Relaxed structures from a DFT study of gaseous GeF4(NH3); name: amminetetrafluorogermanium

They can include metastable forms and fragments. An ion may have rearranged or come apart. Learned potentials proposed many of the starting structures.

The neutral form of GeF4(NH3) (4 F, 1 Ge, 3 H and 1 N atoms, singlet), relaxed in ωB97X-D3(BJ):
9
pbc="F F F"
Ge 0.234 -0.893 0.154
F 0.662 -2.541 0.436
F -1.426 -1.173 -0.253
F 1.365 -0.595 -1.123
F 0.609 -0.3 1.737
N -0.296 1.126 -0.194
H 0.506 1.729 -0.038
H -1.043 1.404 0.433
H -0.612 1.243 -1.152

The cation of GeF4(NH3) (4 F, 1 Ge, 3 H and 1 N atoms, charge +1, doublet), relaxed in ωB97X-D3(BJ):
9
pbc="F F F"
Ge -0.454 -1.877 0.57
F 0.136 -2.041 2.137
F 0.267 -2.929 -0.525
F 0.014 -0.271 0.061
F -2.135 -1.893 0.493
N 0.543 2.253 -0.684
H 0.131 3.046 -0.186
H 1.164 2.441 -1.475
H 0.334 1.272 -0.391

The anion of GeF4(NH3) (4 F, 1 Ge, 3 H and 1 N atoms, charge -1, doublet), relaxed in ωB97X-D3(BJ):
9
pbc="F F F"
Ge 1.353 -0.398 -0.927
F -0.013 -1.515 -0.754
F 1.516 0.222 0.726
F 0.302 1.013 -1.501
F 2.642 -1.692 -0.735
N -1.716 0.716 0.931
H -1.777 -0.27 0.689
H -0.883 0.772 1.511
H -1.423 1.153 0.06

The neutral form of GeF3(NH3) (3 F, 1 Ge, 3 H and 1 N atoms, doublet), relaxed in ωB97X-D3(BJ):
8
pbc="F F F"
Ge -0.606 -0.614 0.744
F -1.601 -1.399 1.963
F -1.816 0.309 -0.116
F 0.232 0.569 1.721
N 0.805 0.163 -0.907
H 0.378 1.052 -1.151
H 1.726 0.33 -0.516
H 0.882 -0.411 -1.738

The cation of GeF3(NH3) (3 F, 1 Ge, 3 H and 1 N atoms, charge +1, singlet), relaxed in ωB97X-D3(BJ):
8
pbc="F F F"
Ge -0.619 -0.023 0.744
F -0.708 -1.656 1.125
F -2.024 0.628 0.095
F 0.128 0.933 1.906
N 0.627 0.023 -0.753
H 0.659 0.953 -1.183
H 1.579 -0.213 -0.453
H 0.358 -0.646 -1.481

The anion of GeF3(NH3) (3 F, 1 Ge, 3 H and 1 N atoms, charge -1, singlet), relaxed in ωB97X-D3(BJ):
8
pbc="F F F"
Ge -1.106 -0.795 1.556
F -1.291 0.944 1.037
F -1.21 -1.47 -0.135
F 0.718 -0.752 1.596
N 0.902 0.643 -1.263
H 0.29 -0.134 -1.503
H 1.433 0.27 -0.478
H 0.264 1.294 -0.809
